Relaxed surfaces of MgCu4In (F-43m)

Miller indices refer to the conventional cell with roughly a = 7.0 Å. A slab's termination, or an adsorbate's site, needn't be the most stable one. Unless it was free, the lattice is the bulk crystal's, which may come from another functional.

A (110) slab (16 Cu, 4 In and 4 Mg atoms), relaxed in RPBE:
24
Lattice="5.0691 0 0 0 7.1687 0 0 0 24.47" pbc="T T F"
Cu 0 2.894 7.459
In 0 5.505 8.287
Cu 1.266 0.896 8.478
Cu 3.803 0.896 8.478
Mg 2.535 3.533 8.482
Cu 2.535 6.177 9.551
Cu 0 2.598 9.837
In 2.535 1.764 11.006
Cu 1.275 4.462 10.97
Cu 3.794 4.462 10.97
Mg 0 7.109 10.954
Cu 2.535 6.297 12.137
Cu 0 2.712 12.333
Cu 1.26 0.878 13.5
Cu 3.809 0.878 13.5
Mg 2.535 3.525 13.516
In 0 5.349 13.464
Cu 2.535 6.183 14.633
Cu 0 2.593 14.918
Cu 1.268 4.481 15.992
Cu 3.801 4.481 15.992
Mg 0 7.118 15.988
In 2.535 1.921 16.183
Cu 2.535 6.479 17.011

A (110) slab with H added as an adsorbate (32 Cu, 1 H, 8 In and 8 Mg atoms), relaxed in RPBE with the first 26 atoms held:
49
Lattice="5.0691 7.1687 0 -5.0691 7.1687 0 0 0 24.47" pbc="T T F"
Cu 0 2.894 6.209
Cu 0 10.063 6.209
In 0 5.505 7.037
In 0 12.674 7.037
Cu -3.803 8.065 7.228
Cu -1.266 8.065 7.228
Cu 1.266 8.065 7.228
Cu 3.803 8.065 7.228
Mg -2.535 10.702 7.232
Mg 2.535 10.702 7.232
Cu -2.535 6.177 8.301
Cu 2.535 6.177 8.301
Cu 0 2.598 8.587
Cu 0 9.767 8.587
Cu -1.275 4.462 9.72
Cu 1.275 4.462 9.72
Mg 0 7.109 9.704
Cu -1.275 11.631 9.72
Cu 1.275 11.631 9.72
Mg 0 14.278 9.704
In -2.535 8.933 9.756
In 2.535 8.933 9.756
Cu -2.535 6.297 10.887
Cu 2.535 6.297 10.887
Cu 0 2.712 11.083
Cu 0 9.881 11.083
In 0 5.341 12.189
Cu -1.261 8.038 12.235
Cu 1.261 8.038 12.235
In 0 12.515 12.222
Cu -3.806 8.037 12.285
Cu 3.806 8.037 12.285
Mg -2.536 10.685 12.279
Mg 2.536 10.685 12.279
Cu -2.491 6.144 13.374
Cu 2.491 6.144 13.374
Cu 0 2.542 13.717
Cu 0 9.739 13.66
Mg 0 7.057 14.726
Cu -1.265 11.635 14.706
Cu 1.265 11.635 14.706
Mg 0 14.241 14.748
Cu -1.291 4.462 14.768
Cu 1.291 4.462 14.768
In -2.445 9.026 14.897
In 2.445 9.026 14.897
H 0 3.465 15.235
Cu -2.547 6.459 15.751
Cu 2.547 6.459 15.751

A (110) slab with H added as an adsorbate (32 Cu, 1 H, 8 In and 8 Mg atoms), relaxed in RPBE with the first 26 atoms held:
49
Lattice="5.0691 7.1687 0 -5.0691 7.1687 0 0 0 24.47" pbc="T T F"
Cu 0 2.894 6.209
Cu 0 10.063 6.209
In 0 5.505 7.037
In 0 12.674 7.037
Cu -3.803 8.065 7.228
Cu -1.266 8.065 7.228
Cu 1.266 8.065 7.228
Cu 3.803 8.065 7.228
Mg -2.535 10.702 7.232
Mg 2.535 10.702 7.232
Cu -2.535 6.177 8.301
Cu 2.535 6.177 8.301
Cu 0 2.598 8.587
Cu 0 9.767 8.587
Cu -1.275 4.462 9.72
Cu 1.275 4.462 9.72
Mg 0 7.109 9.704
Cu -1.275 11.631 9.72
Cu 1.275 11.631 9.72
Mg 0 14.278 9.704
In -2.535 8.933 9.756
In 2.535 8.933 9.756
Cu -2.535 6.297 10.887
Cu 2.535 6.297 10.887
Cu 0 2.712 11.083
Cu 0 9.881 11.083
In 0 5.343 12.231
In 0 12.515 12.229
Cu -3.807 8.044 12.253
Cu -1.263 8.048 12.269
Cu 1.263 8.048 12.269
Cu 3.807 8.044 12.253
Mg -2.55 10.695 12.309
Mg 2.55 10.695 12.309
Cu -2.514 6.167 13.379
Cu 2.514 6.167 13.379
Cu 0 2.621 13.656
Cu 0 9.747 13.686
Cu -1.27 11.648 14.711
Cu 1.27 11.648 14.711
Mg 0 14.304 14.723
Mg 0 7.089 14.756
Cu -1.262 4.516 14.86
Cu 1.262 4.516 14.86
In -2.532 9.096 14.941
In 2.532 9.096 14.941
H 0 5.087 15.827
Cu -2.607 6.514 15.757
Cu 2.607 6.514 15.757

A (110) slab with H added as an adsorbate (32 Cu, 1 H, 8 In and 8 Mg atoms), relaxed in RPBE with the first 26 atoms held:
49
Lattice="5.0691 7.1687 0 -5.0691 7.1687 0 0 0 24.47" pbc="T T F"
Cu 0 2.894 6.209
Cu 0 10.063 6.209
In 0 5.505 7.037
In 0 12.674 7.037
Cu -3.803 8.065 7.228
Cu -1.266 8.065 7.228
Cu 1.266 8.065 7.228
Cu 3.803 8.065 7.228
Mg -2.535 10.702 7.232
Mg 2.535 10.702 7.232
Cu -2.535 6.177 8.301
Cu 2.535 6.177 8.301
Cu 0 2.598 8.587
Cu 0 9.767 8.587
Cu -1.275 4.462 9.72
Cu 1.275 4.462 9.72
Mg 0 7.109 9.704
Cu -1.275 11.631 9.72
Cu 1.275 11.631 9.72
Mg 0 14.278 9.704
In -2.535 8.933 9.756
In 2.535 8.933 9.756
Cu -2.535 6.297 10.887
Cu 2.535 6.297 10.887
Cu 0 2.712 11.083
Cu 0 9.881 11.083
In -0.001 5.344 12.219
Cu 1.273 8.054 12.222
Mg 2.537 10.733 12.232
Cu -3.798 8.049 12.275
Cu -1.245 8.035 12.257
Cu 3.826 8.045 12.311
Mg -2.543 10.694 12.274
In -0.019 12.559 12.258
Cu -2.518 6.192 13.401
Cu 2.499 6.198 13.399
Cu 0.044 2.613 13.684
Cu 0.012 9.746 13.659
Cu -1.236 4.477 14.73
Cu -1.255 11.604 14.666
Cu 1.298 11.641 14.706
Cu 1.301 4.517 14.772
Mg 0.097 7.078 14.773
In 2.526 9.09 14.826
Mg -5.005 7.136 14.862
In -2.49 9.065 14.917
Cu -2.434 6.459 15.774
Cu 2.742 6.461 15.807
H 4.069 6.988 16.537
